Relaxed structures from a DFT study of CH3CH(CH2)OH adsorbed on Cu(111)

They can include metastable forms and reference structures, such as a clean host or a free molecule. Learned potentials proposed many of the starting structures, and made any amorphous part.

A slab (C3Cu64H7O), relaxed in rev-vdW-DF2 with the first 32 atoms held:
75
Lattice="10.2041 0 0 -5.102 8.837 0 0 0 25" pbc="T T F"
Cu 1.276 0.736 6
Cu 3.826 0.736 6
Cu 6.378 0.736 6
Cu 8.929 0.736 6
Cu 0 2.946 6
Cu 2.551 2.946 6
Cu 5.102 2.946 6
Cu 7.653 2.946 6
Cu -1.276 5.155 6
Cu 1.275 5.155 6
Cu 3.826 5.155 6
Cu 6.378 5.155 6
Cu -2.551 7.364 6
Cu 0 7.364 6
Cu 2.551 7.364 6
Cu 5.102 7.364 6
Cu 0 0 8.083
Cu 2.551 0 8.083
Cu 5.102 0 8.083
Cu 7.653 0 8.083
Cu -1.276 2.209 8.083
Cu 1.275 2.209 8.083
Cu 3.826 2.209 8.083
Cu 6.378 2.209 8.083
Cu -2.551 4.418 8.083
Cu 0 4.418 8.083
Cu 2.551 4.418 8.083
Cu 5.102 4.418 8.083
Cu -3.827 6.628 8.083
Cu -1.276 6.628 8.083
Cu 1.276 6.628 8.083
Cu 3.826 6.628 8.083
Cu -0.026 1.492 10.147
Cu 7.618 1.489 10.146
Cu -1.304 3.698 10.139
Cu 1.244 3.693 10.139
Cu 3.796 3.694 10.146
Cu 6.346 3.695 10.146
Cu -2.579 5.91 10.141
Cu 2.521 5.908 10.143
Cu 5.072 5.91 10.147
Cu -3.854 8.123 10.139
Cu 3.796 8.12 10.142
Cu 2.54 1.477 10.165
Cu 5.052 1.482 10.167
Cu -0.034 5.929 10.168
Cu -1.296 8.134 10.196
Cu 1.229 8.113 10.17
Cu 1.224 0.752 12.194
Cu 6.361 0.773 12.186
Cu 8.894 0.758 12.209
Cu -0.037 2.966 12.208
Cu 2.51 2.982 12.193
Cu 5.072 2.987 12.194
Cu 7.62 2.968 12.21
Cu -1.322 5.156 12.19
Cu 1.25 5.156 12.189
Cu 3.794 5.177 12.211
Cu 6.34 5.173 12.213
Cu -2.621 7.366 12.174
Cu 2.54 7.378 12.191
Cu 5.063 7.384 12.21
Cu -0.023 7.367 12.284
Cu 3.783 0.778 12.372
C 3.815 0.752 14.387
O -0.075 7.504 14.411
H 2.888 1.245 14.719
H 4.662 1.366 14.735
H -0.009 6.613 14.804
H -2.136 7.64 14.752
C -1.219 8.211 15.005
C -1.027 8.236 16.517
H -0.106 8.779 16.774
H -0.967 7.217 16.933
H -1.879 8.741 16.994

A slab (C3Cu64H7O), relaxed in rev-vdW-DF2 with the first 32 atoms held:
75
Lattice="10.2041 0 0 -5.102 8.837 0 0 0 25" pbc="T T F"
Cu 1.276 0.736 6
Cu 3.826 0.736 6
Cu 6.378 0.736 6
Cu 8.929 0.736 6
Cu 0 2.946 6
Cu 2.551 2.946 6
Cu 5.102 2.946 6
Cu 7.653 2.946 6
Cu -1.276 5.155 6
Cu 1.275 5.155 6
Cu 3.826 5.155 6
Cu 6.378 5.155 6
Cu -2.551 7.364 6
Cu 0 7.364 6
Cu 2.551 7.364 6
Cu 5.102 7.364 6
Cu 0 0 8.083
Cu 2.551 0 8.083
Cu 5.102 0 8.083
Cu 7.653 0 8.083
Cu -1.276 2.209 8.083
Cu 1.275 2.209 8.083
Cu 3.826 2.209 8.083
Cu 6.378 2.209 8.083
Cu -2.551 4.418 8.083
Cu 0 4.418 8.083
Cu 2.551 4.418 8.083
Cu 5.102 4.418 8.083
Cu -3.827 6.628 8.083
Cu -1.276 6.628 8.083
Cu 1.276 6.628 8.083
Cu 3.826 6.628 8.083
Cu -0.029 1.495 10.145
Cu 2.517 1.493 10.147
Cu 5.072 1.49 10.149
Cu 7.625 1.489 10.143
Cu 3.793 3.702 10.146
Cu 6.348 3.7 10.143
Cu 5.066 5.913 10.139
Cu -3.859 8.117 10.139
Cu -1.305 8.115 10.142
Cu 1.249 8.114 10.141
Cu 3.795 8.114 10.145
Cu -1.302 3.715 10.169
Cu 1.246 3.72 10.165
Cu -2.563 5.902 10.168
Cu -0.022 5.891 10.197
Cu 2.499 5.899 10.167
Cu 1.239 0.754 12.21
Cu 3.789 0.759 12.212
Cu 6.344 0.76 12.212
Cu 8.894 0.756 12.211
Cu -0.031 2.94 12.187
Cu 7.601 2.948 12.192
Cu 2.53 2.951 12.193
Cu 5.068 2.963 12.211
Cu 3.808 5.175 12.193
Cu 6.32 5.176 12.188
Cu -2.598 7.405 12.19
Cu -0.031 7.421 12.176
Cu 2.524 7.402 12.194
Cu 5.067 7.387 12.208
Cu -1.332 5.172 12.284
Cu 1.267 5.169 12.375
O -1.205 5.141 14.411
C 1.205 5.12 14.388
H 1.3 4.075 14.729
H 2.103 5.661 14.724
H -2.007 5.538 14.803
H -0.038 6.841 14.77
C -0.015 5.759 15.012
C -0.092 5.566 16.522
H -0.095 4.494 16.768
H -1.001 6.029 16.942
H 0.776 6.036 17.004

A slab (C3Cu64H7O), relaxed in rev-vdW-DF2 with the first 32 atoms held:
75
Lattice="10.2041 0 0 -5.102 8.837 0 0 0 25" pbc="T T F"
Cu 1.276 0.736 6
Cu 3.826 0.736 6
Cu 6.378 0.736 6
Cu 8.929 0.736 6
Cu 0 2.946 6
Cu 2.551 2.946 6
Cu 5.102 2.946 6
Cu 7.653 2.946 6
Cu -1.276 5.155 6
Cu 1.275 5.155 6
Cu 3.826 5.155 6
Cu 6.378 5.155 6
Cu -2.551 7.364 6
Cu 0 7.364 6
Cu 2.551 7.364 6
Cu 5.102 7.364 6
Cu 0 0 8.083
Cu 2.551 0 8.083
Cu 5.102 0 8.083
Cu 7.653 0 8.083
Cu -1.276 2.209 8.083
Cu 1.275 2.209 8.083
Cu 3.826 2.209 8.083
Cu 6.378 2.209 8.083
Cu -2.551 4.418 8.083
Cu 0 4.418 8.083
Cu 2.551 4.418 8.083
Cu 5.102 4.418 8.083
Cu -3.827 6.628 8.083
Cu -1.276 6.628 8.083
Cu 1.276 6.628 8.083
Cu 3.826 6.628 8.083
Cu 2.52 1.489 10.142
Cu 5.071 1.491 10.145
Cu 7.625 1.493 10.142
Cu 3.795 3.702 10.141
Cu 6.351 3.704 10.14
Cu 2.516 5.907 10.146
Cu 5.076 5.91 10.147
Cu -3.859 8.111 10.139
Cu -1.308 8.113 10.145
Cu 1.244 8.112 10.144
Cu 3.798 8.117 10.139
Cu -0.035 1.512 10.17
Cu -1.296 3.718 10.199
Cu 1.228 3.694 10.168
Cu -2.56 5.894 10.172
Cu -0.049 5.9 10.164
Cu 1.248 0.738 12.19
Cu 8.882 0.737 12.191
Cu 3.791 0.758 12.211
Cu 6.337 0.752 12.206
Cu 2.537 2.959 12.19
Cu 5.059 2.964 12.205
Cu 7.587 2.952 12.176
Cu 1.258 5.189 12.181
Cu 3.791 5.176 12.208
Cu 6.326 5.173 12.197
Cu -2.595 7.399 12.195
Cu -0.032 7.407 12.186
Cu 2.517 7.387 12.207
Cu 5.064 7.383 12.209
Cu -0.032 2.947 12.29
Cu -1.319 5.191 12.394
H 7.453 3.029 14.438
O 0.034 3.142 14.42
C -1.084 5.289 14.407
H -0.214 5.936 14.598
H -1.973 5.82 14.78
H 0.133 2.285 14.878
C -0.93 3.981 15.15
C 7.98 3.227 15.392
H 8.158 2.259 15.886
H 7.307 3.821 16.03
H -0.448 4.181 16.129

A slab (C3Cu64H7O), relaxed in rev-vdW-DF2 with the first 32 atoms held:
75
Lattice="10.2041 0 0 -5.102 8.837 0 0 0 25" pbc="T T F"
Cu 1.276 0.736 6
Cu 3.826 0.736 6
Cu 6.378 0.736 6
Cu 8.929 0.736 6
Cu 0 2.946 6
Cu 2.551 2.946 6
Cu 5.102 2.946 6
Cu 7.653 2.946 6
Cu -1.276 5.155 6
Cu 1.275 5.155 6
Cu 3.826 5.155 6
Cu 6.378 5.155 6
Cu -2.551 7.364 6
Cu 0 7.364 6
Cu 2.551 7.364 6
Cu 5.102 7.364 6
Cu 0 0 8.083
Cu 2.551 0 8.083
Cu 5.102 0 8.083
Cu 7.653 0 8.083
Cu -1.276 2.209 8.083
Cu 1.275 2.209 8.083
Cu 3.826 2.209 8.083
Cu 6.378 2.209 8.083
Cu -2.551 4.418 8.083
Cu 0 4.418 8.083
Cu 2.551 4.418 8.083
Cu 5.102 4.418 8.083
Cu -3.827 6.628 8.083
Cu -1.276 6.628 8.083
Cu 1.276 6.628 8.083
Cu 3.826 6.628 8.083
Cu 5.067 1.49 10.146
Cu 7.627 1.492 10.146
Cu -1.307 3.693 10.139
Cu 1.243 3.695 10.145
Cu 3.796 3.695 10.144
Cu 6.35 3.7 10.139
Cu -0.031 5.908 10.142
Cu 2.521 5.91 10.145
Cu 5.074 5.912 10.142
Cu 1.244 8.121 10.141
Cu 3.8 8.123 10.14
Cu -0.008 1.476 10.172
Cu 2.503 1.483 10.163
Cu -2.586 5.931 10.171
Cu -3.846 8.137 10.199
Cu -1.322 8.113 10.168
Cu 3.81 0.772 12.18
Cu 6.343 0.758 12.208
Cu 8.878 0.755 12.197
Cu -0.044 2.982 12.194
Cu 2.52 2.991 12.185
Cu 5.069 2.97 12.207
Cu 7.616 2.965 12.209
Cu -1.302 5.157 12.19
Cu 1.241 5.178 12.211
Cu 3.787 5.173 12.206
Cu 6.332 5.156 12.192
Cu -0.014 7.378 12.19
Cu 2.509 7.384 12.205
Cu 5.037 7.372 12.176
Cu -2.583 7.366 12.291
Cu 1.235 0.776 12.392
C 1.491 0.888 14.402
H 4.909 7.477 14.447
O -2.508 7.57 14.421
H 2.368 1.528 14.586
H 0.609 1.428 14.777
H -2.411 6.715 14.883
C -3.465 8.419 15.15
C 5.441 7.675 15.399
H 5.614 6.708 15.896
H 4.775 8.276 16.036
H -2.977 8.619 16.126

A slab (C3Cu64H7O), relaxed in rev-vdW-DF2 with the first 32 atoms held:
75
Lattice="10.2041 0 0 -5.102 8.837 0 0 0 25" pbc="T T F"
Cu 1.276 0.736 6
Cu 3.826 0.736 6
Cu 6.378 0.736 6
Cu 8.929 0.736 6
Cu 0 2.946 6
Cu 2.551 2.946 6
Cu 5.102 2.946 6
Cu 7.653 2.946 6
Cu -1.276 5.155 6
Cu 1.275 5.155 6
Cu 3.826 5.155 6
Cu 6.378 5.155 6
Cu -2.551 7.364 6
Cu 0 7.364 6
Cu 2.551 7.364 6
Cu 5.102 7.364 6
Cu 0 0 8.083
Cu 2.551 0 8.083
Cu 5.102 0 8.083
Cu 7.653 0 8.083
Cu -1.276 2.209 8.083
Cu 1.275 2.209 8.083
Cu 3.826 2.209 8.083
Cu 6.378 2.209 8.083
Cu -2.551 4.418 8.083
Cu 0 4.418 8.083
Cu 2.551 4.418 8.083
Cu 5.102 4.418 8.083
Cu -3.827 6.628 8.083
Cu -1.276 6.628 8.083
Cu 1.276 6.628 8.083
Cu 3.826 6.628 8.083
Cu -0.032 1.493 10.141
Cu 2.524 1.494 10.14
Cu -1.311 3.698 10.146
Cu 1.249 3.701 10.146
Cu -2.582 5.903 10.144
Cu -0.028 5.908 10.139
Cu 2.519 5.902 10.139
Cu 5.069 5.903 10.145
Cu -3.857 8.119 10.145
Cu -1.304 8.12 10.142
Cu 3.795 8.117 10.142
Cu 5.082 1.509 10.199
Cu 7.606 1.485 10.168
Cu 3.818 3.685 10.172
Cu 6.328 3.691 10.164
Cu 1.24 8.14 10.171
Cu 3.76 0.743 12.176
Cu 8.914 0.75 12.19
Cu 1.233 0.755 12.205
Cu -0.035 2.967 12.208
Cu 2.499 2.963 12.197
Cu 7.635 2.981 12.181
Cu -1.31 5.178 12.207
Cu 1.237 5.174 12.209
Cu 3.782 5.19 12.194
Cu 6.345 5.199 12.186
Cu -2.591 7.38 12.206
Cu -0.046 7.364 12.191
Cu 2.524 7.366 12.19
Cu 5.067 7.386 12.211
Cu 6.345 0.738 12.291
Cu 5.058 2.983 12.393
H 3.623 0.826 14.44
O 6.41 0.937 14.422
C 5.292 3.084 14.406
H 6.162 3.732 14.597
H 4.403 3.615 14.778
H 6.51 0.081 14.882
C 5.445 1.777 15.151
C 4.152 1.024 15.393
H 4.33 0.055 15.886
H 3.48 1.617 16.032
H 5.928 1.978 16.129
